Relaxed structures: I4/m Ta4N5(001) on I4/m Nb4N5(001)

1 cell of Ta4N5(001) on 1 of Nb4N5(001), with [010] along [100]; the film is strained by +0.2% and +0.2% in the plane and +0.0% along its normal. The learned potential PET-MAD placed the film on the substrate, for up to three pairs of terminations. DFT then relaxed up to 6 Å on each side of the interface, with the rest of the substrate held and the rest of the film rigid, and the same atoms of each slab alone.

The interface (60 N, 24 Nb and 24 Ta atoms), relaxed in r2SCAN+rVV10:
108
Lattice="6.8657 0 0 0 6.8657 0 0 0 38.4" pbc="T T F"
N 3.435 3.432 7.312
N 0.688 2.154 7.45
N 6.184 4.706 7.449
N 4.706 0.683 7.451
N 2.157 6.18 7.451
Nb 2.656 1.38 7.64
Nb 5.489 2.652 7.641
Nb 1.38 4.209 7.644
Nb 4.21 5.482 7.645
Nb 4.92 0.678 9.634
N 2.782 1.382 9.606
Nb 0.677 1.942 9.631
N 5.482 2.782 9.605
N 1.383 4.081 9.608
Nb 6.19 4.92 9.627
N 4.085 5.483 9.607
Nb 1.946 6.186 9.63
N 0.002 6.863 9.661
N 4.749 0.644 11.775
Nb 2.713 1.474 11.761
N 0.649 2.121 11.775
Nb 5.387 2.711 11.759
N 3.434 3.43 11.776
Nb 1.478 4.153 11.762
N 6.215 4.747 11.773
Nb 4.15 5.386 11.761
N 2.114 6.22 11.775
N 6.865 0 13.925
Nb 4.91 0.721 13.932
N 2.79 1.33 13.896
Nb 0.722 1.953 13.932
N 5.536 2.789 13.896
N 1.33 4.075 13.896
Nb 6.144 4.911 13.932
N 4.075 5.534 13.896
Nb 1.954 6.144 13.931
Nb 2.708 1.48 16.04
Nb 5.384 2.708 16.042
Nb 1.481 4.158 16.04
Nb 4.157 5.385 16.04
N 4.75 0.63 16.059
N 0.63 2.116 16.059
N 3.432 3.433 16.058
N 6.235 4.75 16.059
N 2.115 6.235 16.059
N 0 0 18.185
Nb 4.919 0.717 18.193
N 2.8 1.329 18.208
Nb 0.716 1.948 18.194
N 5.535 2.801 18.208
N 1.329 4.065 18.208
Nb 6.148 4.918 18.194
N 4.064 5.537 18.208
Nb 1.946 6.149 18.195
Ta 2.711 1.476 20.314
Ta 5.389 2.713 20.314
N 3.432 3.433 20.342
Ta 1.476 4.155 20.313
Ta 4.153 5.39 20.314
N 4.749 0.639 20.36
N 0.638 2.116 20.361
N 6.227 4.75 20.361
N 2.115 6.228 20.362
N 6.865 0.001 22.492
Ta 4.921 0.728 22.513
N 2.806 1.315 22.455
Ta 0.726 1.944 22.513
N 5.551 2.808 22.454
N 1.313 4.059 22.454
Ta 6.139 4.922 22.513
N 4.058 5.552 22.456
Ta 1.944 6.14 22.514
N 4.752 0.631 24.644
Ta 2.707 1.488 24.573
N 0.631 2.115 24.645
Ta 5.379 2.709 24.572
N 3.432 3.433 24.602
Ta 1.486 4.16 24.572
N 6.235 4.753 24.645
Ta 4.157 5.378 24.573
N 2.114 6.236 24.645
N 2.794 1.295 26.749
N 5.568 2.801 26.747
N 1.295 4.07 26.746
N 4.069 5.578 26.748
N 0.001 6.863 26.735
Ta 4.928 0.737 26.751
Ta 0.731 1.94 26.759
Ta 6.131 4.921 26.758
Ta 1.939 6.132 26.756
N 3.433 3.429 28.829
N 4.805 0.638 28.881
Ta 2.751 1.495 28.899
N 0.638 2.058 28.884
Ta 5.368 2.75 28.895
Ta 1.497 4.114 28.893
N 6.226 4.81 28.884
Ta 4.111 5.364 28.895
N 2.054 6.229 28.884
Ta 4.828 0.783 30.856
Ta 0.787 2.04 30.858
Ta 6.081 4.823 30.86
Ta 2.042 6.08 30.859
N 2.762 1.265 31.096
N 5.599 2.754 31.091
N 1.268 4.108 31.096
N 4.115 5.595 31.093
N -0.001 6.864 31.188

The strained slab of I4/m Ta4N5(001) alone (30 N and 24 Ta atoms), relaxed in r2SCAN+rVV10:
54
Lattice="6.8657 0 0 0 6.8657 0 0 0 24" pbc="T T F"
N 3.435 3.441 6.426
N 4.701 0.647 6.634
N 0.642 2.176 6.633
N 6.23 4.705 6.631
N 2.17 6.234 6.633
Ta 2.674 1.44 6.803
Ta 5.435 2.681 6.802
Ta 1.436 4.201 6.802
Ta 4.197 5.441 6.803
N 0.003 0.008 8.816
Ta 4.941 0.702 8.791
N 2.796 1.358 8.787
Ta 0.697 1.934 8.788
N 5.517 2.801 8.785
N 1.353 4.08 8.786
Ta 6.174 4.948 8.788
N 4.074 5.523 8.787
Ta 1.929 6.179 8.79
Ta 2.716 1.485 10.885
Ta 5.391 2.719 10.883
N 3.435 3.441 10.913
Ta 1.48 4.163 10.885
Ta 4.155 5.395 10.884
N 4.743 0.655 10.957
N 0.654 2.137 10.958
N 6.218 4.745 10.956
N 2.129 6.226 10.957
N 0.004 0.005 13.045
Ta 4.932 0.744 13.061
N 2.797 1.302 13.059
Ta 0.734 1.948 13.069
N 5.572 2.809 13.057
N 1.298 4.077 13.056
Ta 6.134 4.928 13.069
N 4.073 5.585 13.058
Ta 1.943 6.14 13.066
N 3.436 3.437 15.14
N 4.809 0.646 15.192
Ta 2.754 1.503 15.209
N 0.641 2.066 15.195
Ta 5.372 2.758 15.205
Ta 1.5 4.122 15.203
N 6.229 4.817 15.194
Ta 4.114 5.371 15.205
N 2.057 6.236 15.195
Ta 4.831 0.79 17.166
Ta 0.79 2.047 17.168
Ta 6.085 4.83 17.17
Ta 2.045 6.087 17.169
N 2.766 1.272 17.406
N 5.602 2.761 17.402
N 1.271 4.116 17.406
N 4.118 5.603 17.403
N 0.003 0.006 17.498
